Relaxed surfaces of Ti7V2Os8Si2 (I4/mmm)

Miller indices refer to the conventional cell with roughly a = 3.1 Å, c = 56.6 Å. A slab's termination, or an adsorbate's site, needn't be the most stable one. Unless it was free, the lattice is the bulk crystal's, which may come from another functional.

A (001) slab (8 Os, 2 Si, 7 Ti and 2 V atoms), relaxed in r2SCAN:
19
Lattice="3.0746 0 0 0 3.0746 0 0 0 41.8084" pbc="T T F"
Si 0 0 7.422
V 1.537 1.537 8.646
Os 0 0 10.077
Ti 1.537 1.537 11.678
Os 0 0 13.19
Ti 1.537 1.537 14.748
Os 0 0 16.274
Ti 1.537 1.537 17.827
Os 0 0 19.361
Ti 1.537 1.537 20.904
Os 0 0 22.447
Ti 1.537 1.537 23.981
Os 0 0 25.534
Ti 1.537 1.537 27.061
Os 0 0 28.618
Ti 1.537 1.537 30.131
Os 0 0 31.731
V 1.537 1.537 33.163
Si 0 0 34.386

A (001) slab with Os8Ti9V2 beyond the crystal's formula (16 Os, 2 Si, 16 Ti and 4 V atoms), relaxed in r2SCAN:
38
Lattice="4.3482 0 0 0 4.3482 0 0 0 41.8084" pbc="T T F"
Ti 0 0 7.148
Si 2.174 2.174 7.332
V 2.174 0 8.646
V 0 2.174 8.646
Os 0 0 10.115
Os 2.174 2.174 10.074
Ti 2.174 0 11.678
Ti 0 2.174 11.678
Os 0 0 13.198
Os 2.174 2.174 13.176
Ti 2.174 0 14.749
Ti 0 2.174 14.749
Os 0 0 16.278
Os 2.174 2.174 16.273
Ti 2.174 0 17.827
Ti 0 2.174 17.827
Os 0 0 19.362
Os 2.174 2.174 19.361
Ti 2.174 0 20.904
Ti 0 2.174 20.904
Os 0 0 22.446
Os 2.174 2.174 22.448
Ti 2.174 0 23.981
Ti 0 2.174 23.981
Os 0 0 25.53
Os 2.174 2.174 25.535
Ti 2.174 0 27.059
Ti 0 2.174 27.059
Os 0 0 28.611
Os 2.174 2.174 28.633
Ti 2.174 0 30.13
Ti 0 2.174 30.13
Os 0 0 31.694
Os 2.174 2.174 31.734
V 2.174 0 33.162
V 0 2.174 33.162
Si 2.174 2.174 34.476
Ti 0 0 34.66

A (001) slab with Os8Ti7V2 beyond the crystal's formula (32 Os, 6 Si, 28 Ti and 8 V atoms), relaxed in r2SCAN:
74
Lattice="4.3482 0 0 0 4.3482 0 0 0 70.2499" pbc="T T F"
Si 0 0 7.519
V 2.174 0 8.644
V 0 2.174 8.644
Os 0 0 10.129
Os 2.174 2.174 10.069
Ti 2.174 0 11.669
Ti 0 2.174 11.669
Os 0 0 13.196
Os 2.174 2.174 13.185
Ti 2.174 0 14.747
Ti 0 2.174 14.747
Os 0 0 16.281
Os 2.174 2.174 16.281
Ti 2.174 0 17.827
Ti 0 2.174 17.827
Os 0 0 19.365
Os 2.174 2.174 19.364
Ti 2.174 0 20.906
Ti 0 2.174 20.906
Os 0 0 22.451
Os 2.174 2.174 22.452
Ti 2.174 0 23.981
Ti 0 2.174 23.981
Os 0 0 25.536
Os 2.174 2.174 25.536
Ti 2.174 0 27.06
Ti 0 2.174 27.06
Os 0 0 28.622
Os 2.174 2.174 28.622
Ti 2.174 0 30.132
Ti 0 2.174 30.132
Os 0 0 31.685
Os 2.174 2.174 31.685
V 2.174 0 33.187
V 0 2.174 33.187
Si 0 0 34.459
Si 2.174 2.174 34.459
Si 2.174 0 35.791
Si 0 2.174 35.791
V 0 0 37.063
V 2.174 2.174 37.063
Os 2.174 0 38.565
Os 0 2.174 38.565
Ti 0 0 40.118
Ti 2.174 2.174 40.118
Os 2.174 0 41.628
Os 0 2.174 41.628
Ti 0 0 43.19
Ti 2.174 2.174 43.19
Os 2.174 0 44.714
Os 0 2.174 44.714
Ti 0 0 46.269
Ti 2.174 2.174 46.269
Os 2.174 0 47.799
Os 0 2.174 47.798
Ti 0 0 49.344
Ti 2.174 2.174 49.344
Os 2.174 0 50.884
Os 0 2.174 50.886
Ti 0 0 52.423
Ti 2.174 2.174 52.423
Os 2.174 0 53.969
Os 0 2.174 53.969
Ti 0 0 55.503
Ti 2.174 2.174 55.503
Os 2.174 0 57.054
Os 0 2.174 57.065
Ti 0 0 58.581
Ti 2.174 2.174 58.581
Os 2.174 0 60.121
Os 0 2.174 60.181
V 0 0 61.606
V 2.174 2.174 61.606
Si 2.174 0 62.731

A (001) slab with Os8Ti7 beyond the crystal's formula (32 Os, 6 Si, 28 Ti and 6 V atoms), relaxed in r2SCAN:
72
Lattice="4.3482 0 0 0 4.3482 0 0 0 67.7051" pbc="T T F"
Si 0 0 7.481
V 2.174 2.174 7.501
Os 2.174 0 8.802
Os 0 2.174 8.802
Ti 0 0 10.389
Ti 2.174 2.174 10.444
Os 2.174 0 11.92
Os 0 2.174 11.92
Ti 0 0 13.477
Ti 2.174 2.174 13.487
Os 2.174 0 15.005
Os 0 2.174 15.005
Ti 0 0 16.554
Ti 2.174 2.174 16.561
Os 2.174 0 18.089
Os 0 2.174 18.089
Ti 0 0 19.634
Ti 2.174 2.174 19.636
Os 2.174 0 21.176
Os 0 2.174 21.176
Ti 0 0 22.708
Ti 2.174 2.174 22.709
Os 2.174 0 24.262
Os 0 2.174 24.262
Ti 0 0 25.787
Ti 2.174 2.174 25.787
Os 2.174 0 27.349
Os 0 2.174 27.349
Ti 0 0 28.86
Ti 2.174 2.174 28.861
Os 2.174 0 30.414
Os 0 2.174 30.414
V 0 0 31.915
V 2.174 2.174 31.916
Si 2.174 0 33.187
Si 0 2.174 33.187
Si 0 0 34.518
Si 2.174 2.174 34.518
V 2.174 0 35.79
V 0 2.174 35.79
Os 0 0 37.291
Os 2.174 2.174 37.291
Ti 2.174 0 38.845
Ti 0 2.174 38.845
Os 0 0 40.356
Os 2.174 2.174 40.356
Ti 2.174 0 41.918
Ti 0 2.174 41.918
Os 0 0 43.443
Os 2.174 2.174 43.443
Ti 2.174 0 44.997
Ti 0 2.174 44.996
Os 0 0 46.529
Os 2.174 2.174 46.529
Ti 2.174 0 48.071
Ti 0 2.174 48.069
Os 0 0 49.616
Os 2.174 2.174 49.616
Ti 0 2.174 51.144
Ti 2.174 0 51.151
Os 0 0 52.701
Os 2.174 2.174 52.701
Ti 2.174 0 54.228
Ti 0 2.174 54.218
Os 0 0 55.785
Os 2.174 2.174 55.785
Ti 2.174 0 57.316
Ti 0 2.174 57.261
Os 0 0 58.903
Os 2.174 2.174 58.903
Si 2.174 0 60.224
V 0 2.174 60.204

A (001) slab with Os8Ti7V4 beyond the crystal's formula (16 Os, 2 Si, 14 Ti and 6 V atoms), relaxed in r2SCAN:
38
Lattice="4.3482 0 0 0 4.3482 0 0 0 41.8084" pbc="T T F"
V 0 0 7.321
Si 2.174 2.174 7.338
V 2.174 0 8.613
V 0 2.174 8.613
Os 0 0 10.14
Os 2.174 2.174 10.062
Ti 2.174 0 11.666
Ti 0 2.174 11.666
Os 0 0 13.206
Os 2.174 2.174 13.169
Ti 2.174 0 14.743
Ti 0 2.174 14.743
Os 0 0 16.28
Os 2.174 2.174 16.27
Ti 2.174 0 17.824
Ti 0 2.174 17.824
Os 0 0 19.362
Os 2.174 2.174 19.36
Ti 2.174 0 20.904
Ti 0 2.174 20.904
Os 0 0 22.446
Os 2.174 2.174 22.449
Ti 2.174 0 23.984
Ti 0 2.174 23.984
Os 0 0 25.528
Os 2.174 2.174 25.539
Ti 2.174 0 27.065
Ti 0 2.174 27.065
Os 0 0 28.602
Os 2.174 2.174 28.639
Ti 2.174 0 30.142
Ti 0 2.174 30.142
Os 0 0 31.668
Os 2.174 2.174 31.746
V 2.174 0 33.195
V 0 2.174 33.195
V 0 0 34.487
Si 2.174 2.174 34.47

A (001) slab with Os12Si2Ti12 beyond the crystal's formula (28 Os, 6 Si, 26 Ti and 4 V atoms), relaxed in r2SCAN:
64
Lattice="4.3482 0 0 0 4.3482 0 0 0 61.5949" pbc="T T F"
Ti 2.174 2.174 7.363
Si 0 0 7.502
Os 2.174 0 8.835
Os 0 2.174 8.835
Ti 0 0 10.409
Ti 2.174 2.174 10.453
Os 2.174 0 11.946
Os 0 2.174 11.946
Ti 0 0 13.498
Ti 2.174 2.174 13.508
Os 2.174 0 15.033
Os 0 2.174 15.033
Ti 0 0 16.576
Ti 2.174 2.174 16.577
Os 2.174 0 18.119
Os 0 2.174 18.119
Ti 0 0 19.651
Ti 2.174 2.174 19.652
Os 2.174 0 21.205
Os 0 2.174 21.205
Ti 0 0 22.73
Ti 2.174 2.174 22.731
Os 2.174 0 24.292
Os 0 2.174 24.292
Ti 0 0 25.804
Ti 2.174 2.174 25.804
Os 2.174 0 27.358
Os 0 2.174 27.357
V 0 0 28.859
V 2.174 2.174 28.859
Si 2.174 0 30.131
Si 0 2.174 30.131
Si 0 0 31.464
Si 2.174 2.174 31.464
V 2.174 0 32.736
V 0 2.174 32.736
Os 0 0 34.237
Os 2.174 2.174 34.237
Ti 2.174 0 35.791
Ti 0 2.174 35.791
Os 0 0 37.303
Os 2.174 2.174 37.303
Ti 2.174 0 38.865
Ti 0 2.174 38.864
Os 0 0 40.39
Os 2.174 2.174 40.39
Ti 2.174 0 41.944
Ti 0 2.174 41.943
Os 0 0 43.475
Os 2.174 2.174 43.475
Ti 2.174 0 45.019
Ti 0 2.174 45.017
Os 0 0 46.562
Os 2.174 2.174 46.562
Ti 2.174 0 48.097
Ti 0 2.174 48.087
Os 0 0 49.649
Os 2.174 2.174 49.649
Ti 0 2.174 51.141
Ti 2.174 0 51.186
Os 0 0 52.76
Os 2.174 2.174 52.76
Si 2.174 0 54.093
Ti 0 2.174 54.232
